Relaxed structures from a DFT study of F at the coincidence interface of Rh(111) with Si-terminated 3C-SiC(111)

They can include metastable forms and reference structures, such as a clean host or a free molecule. Learned potentials proposed many of the starting structures, and made any amorphous part.

A periodic cell (FRh107), relaxed in r2SCAN:
108
Lattice="11.4019 0 0 0 11.4019 0 0 0 11.4019" pbc="T T T"
Rh -0.001 3.803 -0.001
Rh 1.898 5.707 -0.001
Rh 3.802 7.605 -0.001
Rh 11.395 7.611 0
Rh 9.483 9.522 -0.001
F 7.274 0.334 0.311
Rh 1.899 0.001 1.896
Rh 0.003 1.904 1.9
Rh 3.795 1.907 1.904
Rh 7.628 1.938 1.934
Rh 1.903 3.804 1.897
Rh 5.697 3.809 1.904
Rh 9.513 3.812 1.9
Rh 0.002 5.704 1.901
Rh 3.801 5.701 1.897
Rh 7.604 5.705 1.897
Rh 1.901 7.603 1.901
Rh 5.7 7.602 1.901
Rh 9.503 7.606 1.901
Rh 3.793 9.493 1.901
Rh 7.609 9.491 1.902
Rh 11.401 9.504 1.9
Rh 5.667 11.378 1.934
Rh 9.515 11.397 1.903
Rh 3.816 0.001 3.785
Rh 11.4 0.003 3.798
Rh 1.903 1.901 3.801
Rh 5.697 1.906 3.806
Rh 9.512 1.903 3.808
Rh 0.006 3.803 3.8
Rh 3.799 3.806 3.803
Rh 7.603 3.788 3.784
Rh 1.901 5.703 3.8
Rh 5.704 5.701 3.8
Rh 9.504 5.704 3.805
Rh 0.001 7.603 3.798
Rh 3.801 7.598 3.801
Rh 7.601 7.605 3.798
Rh 1.901 9.503 3.805
Rh 5.7 9.494 3.808
Rh 9.505 9.502 3.803
Rh 7.608 11.399 3.786
Rh 1.898 0.003 5.703
Rh 5.704 0 5.702
Rh 9.504 0.001 5.703
Rh 0.001 1.905 5.701
Rh 3.8 1.901 5.698
Rh 7.604 1.9 5.702
Rh 1.901 3.803 5.7
Rh 5.703 3.804 5.699
Rh 9.504 3.808 5.7
Rh 0.003 5.704 5.7
Rh 3.801 5.703 5.7
Rh 7.602 5.706 5.703
Rh 1.9 7.602 5.701
Rh 5.7 7.603 5.701
Rh 9.504 7.601 5.702
Rh 0.003 9.502 5.702
Rh 3.797 9.502 5.7
Rh 7.604 9.502 5.703
Rh 3.803 0.003 7.603
Rh 7.604 0 7.621
Rh 11.395 0.004 7.608
Rh 1.901 1.904 7.6
Rh 5.701 1.903 7.598
Rh 9.502 1.904 7.603
Rh 0.002 3.801 7.6
Rh 3.801 3.803 7.595
Rh 7.602 3.803 7.602
Rh 1.901 5.704 7.599
Rh 5.7 5.704 7.599
Rh 9.505 5.705 7.597
Rh 3.803 7.604 7.6
Rh 7.601 7.611 7.607
Rh 11.4 7.606 7.603
Rh 1.899 9.502 7.597
Rh 5.701 9.504 7.603
Rh 9.501 9.505 7.605
Rh 1.897 0 9.5
Rh 9.483 0.003 9.521
Rh 3.794 1.904 9.491
Rh 7.61 1.91 9.484
Rh 11.4 1.903 9.5
Rh 1.9 3.807 9.5
Rh 5.7 3.811 9.49
Rh 9.505 3.808 9.498
Rh 0.004 5.706 9.498
Rh 3.796 5.703 9.499
Rh 7.603 5.707 9.499
Rh 1.899 7.601 9.498
Rh 5.701 7.606 9.501
Rh 9.501 7.609 9.502
Rh 3.797 9.501 9.498
Rh 7.602 9.523 9.52
Rh 11.398 9.505 9.502
Rh 5.696 11.396 9.486
Rh 11.382 0 11.399
Rh 1.9 1.9 11.399
Rh 5.669 1.936 11.377
Rh 9.517 1.908 11.393
Rh 3.819 3.785 11.4
Rh 7.608 3.789 11.395
Rh 5.704 5.705 11.399
Rh 9.504 5.707 11.4
Rh 7.604 7.624 11.399
Rh 1.897 9.502 11.399
Rh 5.697 9.489 11.394
Rh 3.815 11.399 11.396

A periodic cell (FRh108), relaxed in r2SCAN:
109
Lattice="11.4019 0 0 0 11.4019 0 0 0 11.4019" pbc="T T T"
Rh 3.802 0.005 0.002
Rh 7.599 0.003 0.001
Rh 5.703 1.903 0.001
Rh 9.5 1.902 0.003
Rh 0.002 3.805 0.003
Rh 1.9 5.706 0.001
Rh 0.001 7.601 0.001
Rh 1.899 9.502 0.002
F 0.952 0.952 0.95
Rh 5.704 0.003 1.901
Rh 9.5 0.004 1.899
Rh 3.803 1.901 1.899
Rh 7.599 1.903 1.9
Rh 1.9 3.805 1.899
Rh 5.705 3.808 1.903
Rh 9.442 3.863 1.911
Rh 0 5.706 1.901
Rh 3.806 5.708 1.903
Rh 7.593 5.711 1.904
Rh 1.9 7.601 1.901
Rh 5.71 7.595 1.904
Rh 9.497 7.6 1.903
Rh 3.861 9.444 1.911
Rh 0.001 9.502 1.899
Rh 7.597 9.499 1.903
Rh 11.204 2.1 2.099
Rh 2.098 11.206 2.099
Rh 0.002 0.005 3.802
Rh 7.597 0 3.806
Rh 1.899 1.901 3.802
Rh 5.705 1.905 3.806
Rh 3.797 3.799 3.797
Rh 7.585 3.811 3.81
Rh 1.902 5.708 3.806
Rh 5.701 5.703 3.804
Rh 9.493 5.72 3.809
Rh 3.809 7.586 3.809
Rh 7.602 7.604 3.804
Rh 11.4 7.6 3.806
Rh 5.718 9.496 3.809
Rh 9.506 9.508 3.797
Rh 9.441 1.914 3.861
Rh 11.391 3.863 3.86
Rh 1.911 9.444 3.861
Rh 3.861 11.394 3.861
Rh 1.9 0.004 5.704
Rh 5.709 -0.001 5.71
Rh 9.497 0 5.706
Rh 0.001 1.902 5.704
Rh 3.805 1.906 5.706
Rh 7.593 1.905 5.71
Rh 1.902 3.808 5.705
Rh 5.7 3.806 5.701
Rh 9.493 3.811 5.72
Rh 3.804 5.702 5.701
Rh 7.598 5.707 5.705
Rh 11.399 5.712 5.71
Rh 1.904 7.595 5.71
Rh 5.704 7.601 5.705
Rh 9.498 7.605 5.701
Rh 3.808 9.496 5.719
Rh 7.602 9.501 5.701
Rh 11.4 9.499 5.706
Rh 0.001 0.003 7.599
Rh 3.806 0 7.598
Rh 7.593 -0.001 7.593
Rh 1.9 1.903 7.6
Rh 5.71 1.905 7.593
Rh 9.497 1.904 7.599
Rh 3.81 3.811 7.585
Rh 7.602 3.807 7.602
Rh 11.4 3.808 7.597
Rh 1.904 5.712 7.593
Rh 5.704 5.707 7.599
Rh 9.499 5.702 7.602
Rh 3.803 7.604 7.603
Rh 7.598 7.6 7.599
Rh 11.399 7.596 7.593
Rh 1.903 9.499 7.596
Rh 5.701 9.501 7.602
Rh 9.494 9.496 7.585
Rh 3.861 1.913 9.441
Rh 1.911 3.863 9.443
Rh 11.392 9.444 9.442
Rh 9.442 11.393 9.443
Rh 1.898 0.004 9.501
Rh 5.705 0.001 9.497
Rh 0.002 1.901 9.501
Rh 7.598 1.904 9.498
Rh 5.719 3.811 9.494
Rh 9.506 3.799 9.506
Rh 3.809 5.721 9.493
Rh 7.602 5.702 9.499
Rh 11.4 5.708 9.497
Rh 1.903 7.6 9.498
Rh 5.701 7.604 9.498
Rh 9.493 7.587 9.493
Rh 3.798 9.508 9.506
Rh 7.583 9.496 9.494
Rh 2.099 2.102 11.204
Rh 11.203 11.207 11.205
Rh 7.597 3.808 11.4
Rh 3.86 3.864 11.392
Rh 5.71 5.712 11.399
Rh 9.497 5.708 11.4
Rh 3.805 7.6 11.401
Rh 7.593 7.596 11.399
Rh 9.442 9.444 11.392
Rh 5.705 9.499 11.4

A periodic cell (C36FRh83Si36), relaxed in r2SCAN with the first 30 atoms held:
156
Lattice="8.0618 4.6545 0 -8.0618 4.6545 0 0 0 25.4217" pbc="T T T"
Si -5.378 3.107 21.382
Si -0.003 3.106 21.382
Si 5.372 3.107 21.382
Si -2.696 4.651 21.382
Si 2.679 4.651 21.382
Si 8.053 4.651 21.382
Si -5.375 6.2 21.382
Si 0 6.201 21.382
Si 5.374 6.201 21.382
C -4.483 4.653 21.872
C 0.892 4.653 21.872
C 6.267 4.653 21.872
C 0.892 1.55 22.005
C -1.796 3.102 22.023
C 3.579 3.101 22.023
C -1.795 6.204 22.005
C 3.579 6.204 22.005
C 0.892 7.756 22.023
Rh -3.145 2.312 23.864
Rh -0.437 2.327 23.864
Rh 2.23 2.311 23.864
Rh -7.18 4.664 23.864
Rh -4.483 4.653 23.932
Rh -1.805 4.665 23.864
Rh 0.892 4.653 23.932
Rh 3.57 4.665 23.864
Rh 6.267 4.653 23.932
Rh -3.124 6.982 23.864
Rh -0.458 6.966 23.864
Rh 2.251 6.982 23.864
Rh 0.895 1.543 0.593
Rh -1.791 6.197 0.595
Rh 3.582 6.197 0.596
Rh -1.797 1.554 0.659
Rh -5.832 3.859 0.657
Rh -3.121 3.866 0.657
Rh -0.457 3.858 0.659
Rh 2.253 3.865 0.655
Rh 4.917 3.858 0.658
Rh -4.483 6.209 0.659
Rh 0.891 6.209 0.659
Rh -0.434 8.52 0.658
Rh -0.446 0.758 2.826
Rh -4.476 3.083 2.823
Rh 0.899 3.083 2.822
Rh -5.821 5.414 2.821
Rh -3.129 5.412 2.826
Rh -0.446 5.412 2.825
Rh 2.244 5.413 2.825
Rh 4.927 5.412 2.823
Rh -1.788 7.738 2.823
Rh -1.787 3.084 2.854
Rh 3.586 3.083 2.853
Rh 0.899 7.738 2.854
Rh -3.13 2.302 5.023
Rh -0.44 2.297 5.029
Rh 2.244 2.303 5.032
Rh -7.159 4.632 5.021
Rh -4.472 4.63 5.023
Rh -1.779 4.628 5.035
Rh 0.905 4.626 5.029
Rh 3.59 4.626 5.021
Rh 6.273 4.625 5.035
Rh -3.129 6.951 5.027
Rh -0.443 6.957 5.024
Rh 2.246 6.955 5.034
Rh -1.768 1.518 7.214
Rh 0.907 1.521 7.237
Rh -5.816 3.848 7.197
Rh -3.132 3.838 7.21
Rh -0.431 3.849 7.223
Rh 2.244 3.833 7.229
Rh 4.933 3.853 7.214
Rh -4.464 6.173 7.221
Rh -1.779 6.174 7.235
Rh 0.913 6.162 7.215
Rh 3.596 6.162 7.232
Rh -0.441 8.495 7.221
Rh -0.432 0.733 9.424
Rh -4.479 3.066 9.381
Rh -1.775 3.07 9.371
Rh 3.578 3.054 9.42
Rh -5.803 5.4 9.401
Rh -3.136 5.387 9.402
Rh -0.421 5.38 9.412
Rh 2.242 5.363 9.422
Rh 4.962 5.385 9.398
Rh -1.781 7.739 9.403
Rh 0.913 7.711 9.366
Rh 0.931 3.056 9.476
Rh -3.108 2.265 11.581
Rh -0.451 2.312 11.569
Rh -4.438 4.525 11.561
Rh -7.186 4.58 11.559
Rh -1.802 4.612 11.593
Rh 3.579 4.635 11.564
Rh -0.423 6.928 11.585
Rh -3.081 6.97 11.559
Rh 2.254 6.952 11.586
Rh 0.91 4.616 11.703
Rh 6.284 4.619 11.728
F 2.532 1.89 12.373
Si 0.034 0.022 13.784
Si -2.73 1.627 13.807
Si -0.064 3.098 13.781
Si 5.339 3.087 13.788
Si -2.654 4.692 13.795
Si 2.727 4.706 13.783
Si -0.044 6.283 13.807
Si 2.638 7.749 13.789
Si 2.645 1.634 13.987
C 0.879 4.685 14.338
C -4.5 4.696 14.37
C 6.255 4.685 14.355
C 0.87 1.588 14.496
C -1.815 3.135 14.503
C 3.569 3.145 14.507
C -1.808 6.236 14.503
C 3.567 6.244 14.501
C 0.879 7.788 14.502
Si -4.489 4.671 16.331
Si 0.885 4.674 16.308
Si 6.259 4.674 16.316
Si 0.869 1.572 16.371
Si -1.806 3.126 16.366
Si 3.579 3.137 16.377
Si -1.804 6.227 16.366
Si 3.569 6.23 16.364
Si 0.882 7.778 16.365
C -0.919 1.561 16.969
C -3.601 3.131 16.973
C 1.774 3.132 16.962
C -6.275 4.676 16.969
C -0.894 4.674 16.963
C 4.481 4.68 16.971
C -3.6 6.219 16.971
C 1.773 6.214 16.963
C -0.914 7.787 16.968
Si -0.91 1.555 18.863
Si -3.596 3.121 18.864
Si 1.778 3.121 18.86
Si -6.273 4.666 18.863
Si -0.895 4.666 18.86
Si 4.479 4.668 18.864
Si -3.595 6.211 18.864
Si 1.778 6.209 18.859
Si -0.909 7.776 18.862
C 0.004 0.009 19.476
C -2.702 1.575 19.478
C 2.672 1.574 19.475
C -0.016 3.101 19.473
C 5.359 3.102 19.476
C -2.681 4.664 19.474
C 2.693 4.663 19.473
C -0.015 6.228 19.474
C 2.67 7.755 19.474

A periodic cell (C36FRh84Si36), relaxed in r2SCAN with the first 30 atoms held:
157
Lattice="8.0618 4.6545 0 -8.0618 4.6545 0 0 0 25.4217" pbc="T T T"
Si -5.378 3.107 21.382
Si -0.003 3.106 21.382
Si 5.372 3.107 21.382
Si -2.696 4.651 21.382
Si 2.679 4.651 21.382
Si 8.053 4.651 21.382
Si -5.375 6.2 21.382
Si 0 6.201 21.382
Si 5.374 6.201 21.382
C -4.483 4.653 21.872
C 0.892 4.653 21.872
C 6.267 4.653 21.872
C 0.892 1.55 22.005
C -1.796 3.102 22.023
C 3.579 3.101 22.023
C -1.795 6.204 22.005
C 3.579 6.204 22.005
C 0.892 7.756 22.023
Rh -3.145 2.312 23.864
Rh -0.437 2.327 23.864
Rh 2.23 2.311 23.864
Rh -7.18 4.664 23.864
Rh -4.483 4.653 23.932
Rh -1.805 4.665 23.864
Rh 0.892 4.653 23.932
Rh 3.57 4.665 23.864
Rh 6.267 4.653 23.932
Rh -3.124 6.982 23.864
Rh -0.458 6.966 23.864
Rh 2.251 6.982 23.864
Rh -1.787 1.583 0.639
Rh 0.904 1.568 0.582
Rh -5.825 3.884 0.643
Rh -3.112 3.893 0.64
Rh -0.449 3.885 0.642
Rh 2.261 3.894 0.644
Rh 4.923 3.886 0.642
Rh -4.476 6.236 0.639
Rh -1.785 6.223 0.583
Rh 0.899 6.237 0.639
Rh 3.59 6.223 0.584
Rh -0.426 8.548 0.641
Rh -0.427 0.81 2.795
Rh -4.458 3.134 2.796
Rh -1.772 3.138 2.822
Rh 0.917 3.135 2.796
Rh 3.603 3.135 2.822
Rh -5.804 5.461 2.798
Rh -3.115 5.464 2.796
Rh -0.431 5.466 2.797
Rh 2.259 5.466 2.795
Rh 4.947 5.466 2.796
Rh -1.773 7.79 2.796
Rh 0.914 7.791 2.824
Rh -3.101 2.38 4.988
Rh -0.404 2.379 4.971
Rh 2.27 2.374 4.986
Rh -7.132 4.701 4.992
Rh -4.449 4.696 4.989
Rh -1.761 4.706 4.988
Rh 0.926 4.705 4.986
Rh 3.616 4.705 4.983
Rh 6.304 4.706 4.99
Rh -3.114 7.031 4.981
Rh -0.424 7.036 4.985
Rh 2.27 7.025 4.986
Rh 2.275 3.934 7.149
Rh -1.722 1.625 7.153
Rh 0.935 1.604 7.182
Rh -3.097 3.941 7.174
Rh -5.783 3.95 7.178
Rh -0.415 3.952 7.159
Rh 4.974 3.954 7.156
Rh -4.431 6.26 7.166
Rh -1.765 6.276 7.177
Rh 0.933 6.278 7.152
Rh 3.636 6.28 7.165
Rh -0.413 8.592 7.174
Rh -1.734 3.183 9.344
Rh 0.952 3.179 9.333
Rh 3.632 3.166 9.304
Rh -0.415 5.521 9.321
Rh 2.28 5.501 9.291
Rh 5.03 5.531 9.304
Rh 0.944 7.837 9.342
Rh -0.397 0.847 9.376
Rh -4.425 3.189 9.361
Rh -5.762 5.492 9.364
Rh -3.093 5.496 9.372
Rh -1.742 7.841 9.367
Rh 3.814 4.831 11.279
Rh 0.81 4.82 11.376
Rh 2.305 2.266 11.506
Rh 2.315 7.074 11.527
Rh -3.042 2.414 11.591
Rh -0.353 2.461 11.586
Rh -7.126 4.715 11.578
Rh -4.403 4.711 11.641
Rh -1.767 4.74 11.583
Rh 6.372 4.745 11.65
Rh -3.08 7.108 11.573
Rh -0.397 7.062 11.589
F 2.426 4.237 12.695
Si 2.625 1.526 13.805
Si -2.67 4.611 13.793
Si -0.063 6.201 13.819
Si 5.313 6.209 13.794
Si -2.744 7.677 13.828
Si 2.616 7.67 13.789
Si 0.018 9.27 13.786
Si -0.075 3.034 13.857
Si 2.624 4.584 14.279
C -4.511 4.6 14.372
C 6.235 4.619 14.367
C 0.861 1.514 14.507
C -1.843 3.064 14.522
C 0.797 4.621 14.546
C -1.833 6.164 14.516
C 3.539 6.153 14.524
C 0.86 7.721 14.503
C 3.557 3.029 14.587
Si -4.507 4.62 16.328
Si 6.245 4.628 16.323
Si 0.868 1.522 16.377
Si 3.567 3.038 16.44
Si -1.828 3.073 16.386
Si 0.817 4.628 16.425
Si -1.823 6.172 16.384
Si 3.558 6.187 16.41
Si 0.866 7.73 16.371
C -0.929 1.515 16.977
C -3.619 3.086 16.99
C 1.755 3.079 17.009
C -6.286 4.626 16.976
C -0.947 4.624 17.027
C 4.466 4.623 16.987
C -3.609 6.147 17.007
C 1.755 6.175 17.003
C -0.93 7.739 16.974
Si -0.918 1.526 18.868
Si -3.608 3.092 18.879
Si 1.767 3.087 18.887
Si -6.281 4.637 18.868
Si -0.921 4.636 18.895
Si 4.471 4.637 18.877
Si -3.603 6.172 18.887
Si 1.769 6.187 18.883
Si -0.919 7.747 18.866
C 2.665 1.544 19.487
C -0.028 3.074 19.488
C -2.697 4.633 19.498
C 2.685 4.638 19.484
C -0.027 6.204 19.485
C 5.352 6.203 19.481
C -2.711 7.728 19.482
C 2.662 7.733 19.487
C -0.003 9.292 19.478

A periodic cell (C36FRh83Si36), relaxed in r2SCAN with the first 30 atoms held:
156
Lattice="8.0618 4.6545 0 -8.0618 4.6545 0 0 0 25.4217" pbc="T T T"
Si -5.378 3.107 21.382
Si -0.003 3.106 21.382
Si 5.372 3.107 21.382
Si -2.696 4.651 21.382
Si 2.679 4.651 21.382
Si 8.053 4.651 21.382
Si -5.375 6.2 21.382
Si 0 6.201 21.382
Si 5.374 6.201 21.382
C -4.483 4.653 21.872
C 0.892 4.653 21.872
C 6.267 4.653 21.872
C 0.892 1.55 22.005
C -1.796 3.102 22.023
C 3.579 3.101 22.023
C -1.795 6.204 22.005
C 3.579 6.204 22.005
C 0.892 7.756 22.023
Rh -3.145 2.312 23.864
Rh -0.437 2.327 23.864
Rh 2.23 2.311 23.864
Rh -7.18 4.664 23.864
Rh -4.483 4.653 23.932
Rh -1.805 4.665 23.864
Rh 0.892 4.653 23.932
Rh 3.57 4.665 23.864
Rh 6.267 4.653 23.932
Rh -3.124 6.982 23.864
Rh -0.458 6.966 23.864
Rh 2.251 6.982 23.864
Rh 0.887 1.554 0.595
Rh -1.801 6.209 0.596
Rh 3.574 6.209 0.597
Rh -1.806 1.567 0.656
Rh -5.842 3.871 0.657
Rh -3.13 3.878 0.658
Rh -0.467 3.87 0.653
Rh 2.244 3.878 0.654
Rh 4.908 3.87 0.657
Rh -4.493 6.221 0.657
Rh 0.882 6.221 0.652
Rh -0.443 8.532 0.657
Rh -0.461 0.781 2.822
Rh -4.492 3.108 2.822
Rh 0.881 3.106 2.82
Rh 3.568 3.109 2.849
Rh -5.839 5.435 2.822
Rh -3.149 5.438 2.824
Rh -0.463 5.436 2.819
Rh 2.226 5.436 2.821
Rh 4.912 5.436 2.821
Rh -1.806 7.761 2.821
Rh -1.806 3.107 2.852
Rh 0.882 7.762 2.85
Rh -3.16 2.335 5.033
Rh -0.468 2.333 5.021
Rh 2.22 2.337 5.018
Rh -7.183 4.668 5.032
Rh -4.497 4.66 5.026
Rh -1.808 4.664 5.021
Rh 0.876 4.663 5.022
Rh 3.566 4.662 5.023
Rh 6.251 4.663 5.025
Rh -3.151 6.985 5.03
Rh -0.469 6.995 5.02
Rh 2.219 6.988 5.022
Rh -1.803 1.562 7.215
Rh 0.872 1.55 7.221
Rh -5.848 3.892 7.218
Rh -3.161 3.884 7.22
Rh -0.475 3.897 7.207
Rh 2.207 3.884 7.208
Rh 4.898 3.904 7.214
Rh -4.502 6.217 7.21
Rh -1.824 6.221 7.219
Rh 0.882 6.215 7.205
Rh 3.563 6.218 7.224
Rh -0.481 8.535 7.22
Rh -0.486 0.77 9.406
Rh -4.514 3.123 9.408
Rh -1.803 3.116 9.395
Rh 0.874 3.115 9.369
Rh 3.543 3.132 9.387
Rh -5.838 5.437 9.41
Rh -3.18 5.436 9.395
Rh 2.197 5.425 9.411
Rh 4.914 5.449 9.415
Rh -0.463 5.46 9.366
Rh -1.835 7.777 9.411
Rh 0.871 7.752 9.394
Rh -3.171 2.317 11.59
Rh 2.253 2.31 11.576
Rh -0.399 2.356 11.622
Rh -7.23 4.663 11.59
Rh -1.889 4.726 11.569
Rh 3.504 4.659 11.563
Rh -3.168 7.023 11.585
Rh -0.44 6.995 11.59
Rh 2.217 7.011 11.578
Rh -4.495 4.657 11.691
Rh 6.246 4.696 11.734
F 0.209 4.369 11.813
Si -2.713 1.59 13.801
Si 2.673 1.592 13.804
Si -7.995 4.642 13.819
Si 2.729 4.647 13.79
Si -2.627 4.654 13.807
Si 0.001 6.249 13.812
Si -2.707 7.705 13.805
Si 2.672 7.702 13.804
Si 0.005 3.03 13.883
C 6.28 4.648 14.35
C -4.467 4.647 14.354
C 0.901 4.642 14.381
C 0.917 1.526 14.529
C -1.782 3.096 14.495
C 3.59 3.1 14.5
C -1.778 6.203 14.498
C 3.589 6.195 14.501
C 0.912 7.753 14.516
Si -4.472 4.649 16.32
Si 6.275 4.65 16.318
Si 0.905 4.65 16.317
Si 0.909 1.541 16.389
Si -1.785 3.1 16.37
Si 3.588 3.098 16.366
Si -1.783 6.201 16.366
Si 3.588 6.199 16.366
Si 0.906 7.751 16.378
C -0.896 1.536 16.969
C -3.583 3.107 16.967
C 1.794 3.107 16.978
C -6.248 4.646 16.98
C 4.496 4.649 16.967
C -0.879 4.65 16.972
C -3.582 6.191 16.967
C 1.794 6.191 16.977
C -0.896 7.764 16.968
Si -0.898 1.54 18.863
Si -3.585 3.106 18.862
Si 1.791 3.106 18.865
Si -6.257 4.65 18.869
Si -0.887 4.651 18.862
Si 4.489 4.651 18.861
Si -3.585 6.194 18.862
Si 1.791 6.195 18.864
Si -0.898 7.761 18.862
C -2.693 1.56 19.476
C 2.683 1.56 19.479
C -0.007 3.088 19.477
C -2.672 4.65 19.477
C 2.704 4.65 19.478
C -8.046 4.65 19.477
C -0.005 6.215 19.476
C -2.694 7.742 19.476
C 2.682 7.741 19.48

A periodic cell (C36FRh83Si36), relaxed in r2SCAN with the first 30 atoms held:
156
Lattice="8.0618 4.6545 0 -8.0618 4.6545 0 0 0 25.4217" pbc="T T T"
Si -5.378 3.107 21.382
Si -0.003 3.106 21.382
Si 5.372 3.107 21.382
Si -2.696 4.651 21.382
Si 2.679 4.651 21.382
Si 8.053 4.651 21.382
Si -5.375 6.2 21.382
Si 0 6.201 21.382
Si 5.374 6.201 21.382
C -4.483 4.653 21.872
C 0.892 4.653 21.872
C 6.267 4.653 21.872
C 0.892 1.55 22.005
C -1.796 3.102 22.023
C 3.579 3.101 22.023
C -1.795 6.204 22.005
C 3.579 6.204 22.005
C 0.892 7.756 22.023
Rh -3.145 2.312 23.864
Rh -0.437 2.327 23.864
Rh 2.23 2.311 23.864
Rh -7.18 4.664 23.864
Rh -4.483 4.653 23.932
Rh -1.805 4.665 23.864
Rh 0.892 4.653 23.932
Rh 3.57 4.665 23.864
Rh 6.267 4.653 23.932
Rh -3.124 6.982 23.864
Rh -0.458 6.966 23.864
Rh 2.251 6.982 23.864
Rh 0.891 1.55 0.596
Rh -1.796 6.205 0.596
Rh 3.578 6.205 0.597
Rh -1.801 1.564 0.66
Rh -5.836 3.868 0.656
Rh -3.123 3.873 0.659
Rh -0.462 3.867 0.66
Rh 2.248 3.876 0.659
Rh 4.913 3.866 0.658
Rh -4.487 6.217 0.655
Rh 0.888 6.217 0.659
Rh -0.44 8.528 0.66
Rh -0.451 0.775 2.822
Rh -4.482 3.101 2.822
Rh 0.892 3.1 2.823
Rh 3.576 3.098 2.849
Rh -5.829 5.429 2.828
Rh -3.139 5.428 2.822
Rh -0.454 5.429 2.825
Rh 2.236 5.434 2.834
Rh 4.919 5.428 2.824
Rh -1.799 7.752 2.833
Rh 0.892 7.757 2.848
Rh -1.791 3.098 2.867
Rh -3.145 2.327 5.026
Rh -0.449 2.322 5.037
Rh 2.232 2.324 5.031
Rh 0.888 4.648 5.033
Rh -7.167 4.656 5.031
Rh -4.489 4.656 5.028
Rh -1.796 4.658 5.026
Rh 3.581 4.65 5.032
Rh 6.269 4.657 5.029
Rh -3.138 6.982 5.023
Rh -0.453 6.983 5.034
Rh 2.232 6.975 5.021
Rh -1.785 1.556 7.221
Rh -5.837 3.897 7.22
Rh -3.162 3.88 7.208
Rh -0.459 3.88 7.223
Rh 2.221 3.854 7.224
Rh 4.921 3.882 7.219
Rh -4.496 6.201 7.23
Rh -1.787 6.216 7.218
Rh 0.902 6.199 7.218
Rh 3.575 6.187 7.216
Rh -0.447 8.543 7.222
Rh 0.91 1.539 7.271
Rh -4.533 3.023 9.35
Rh -0.445 0.762 9.419
Rh -1.808 3.109 9.381
Rh 0.888 3.098 9.415
Rh 3.566 3.117 9.38
Rh -0.458 5.418 9.421
Rh 2.207 5.401 9.42
Rh 4.938 5.447 9.414
Rh -3.092 5.485 9.36
Rh 0.869 7.748 9.371
Rh -1.801 7.792 9.417
F -5.064 4.975 10.151
Rh 2.219 2.343 11.59
Rh -3.153 2.351 11.579
Rh -0.459 2.364 11.567
Rh -7.178 4.699 11.596
Rh -1.847 4.67 11.568
Rh 3.549 4.676 11.584
Rh -3.151 7.021 11.586
Rh -0.459 6.982 11.581
Rh 2.223 7.015 11.58
Rh 0.878 4.67 11.745
Rh 6.253 4.678 11.72
Rh -4.547 4.706 12.179
Si -2.721 1.601 13.788
Si 2.638 1.639 13.846
Si -0.028 3.056 13.793
Si -8.011 4.656 13.787
Si -2.612 4.658 13.827
Si 2.738 4.656 13.8
Si -0.034 6.255 13.793
Si -2.721 7.712 13.801
Si 2.641 7.69 13.836
C 0.892 4.656 14.347
C 6.268 4.657 14.342
C -4.48 4.657 14.373
C 0.88 1.555 14.51
C -1.79 3.099 14.499
C 3.582 3.118 14.517
C -1.791 6.213 14.506
C 3.582 6.201 14.506
C 0.881 7.759 14.503
Si -4.482 4.657 16.314
Si 0.892 4.656 16.313
Si 6.267 4.657 16.313
Si 0.887 1.554 16.371
Si -1.793 3.102 16.365
Si 3.58 3.11 16.375
Si -1.793 6.209 16.369
Si 3.58 6.205 16.369
Si 0.887 7.758 16.367
C -0.908 1.542 16.97
C -3.593 3.117 16.962
C 1.78 3.115 16.968
C -6.261 4.656 16.962
C -0.888 4.655 16.965
C 4.49 4.658 16.971
C -3.593 6.196 16.964
C 1.781 6.197 16.965
C -0.908 7.77 16.969
Si -0.905 1.544 18.863
Si -3.592 3.112 18.86
Si 1.782 3.111 18.862
Si -6.265 4.655 18.86
Si -0.891 4.655 18.86
Si 4.485 4.656 18.863
Si -3.591 6.198 18.861
Si 1.783 6.198 18.86
Si -0.905 7.766 18.862
C -2.698 1.566 19.476
C 2.677 1.564 19.474
C -0.012 3.091 19.475
C -8.051 4.654 19.474
C -2.677 4.654 19.474
C 2.698 4.654 19.474
C -0.011 6.219 19.474
C -2.7 7.745 19.475
C 2.676 7.745 19.473
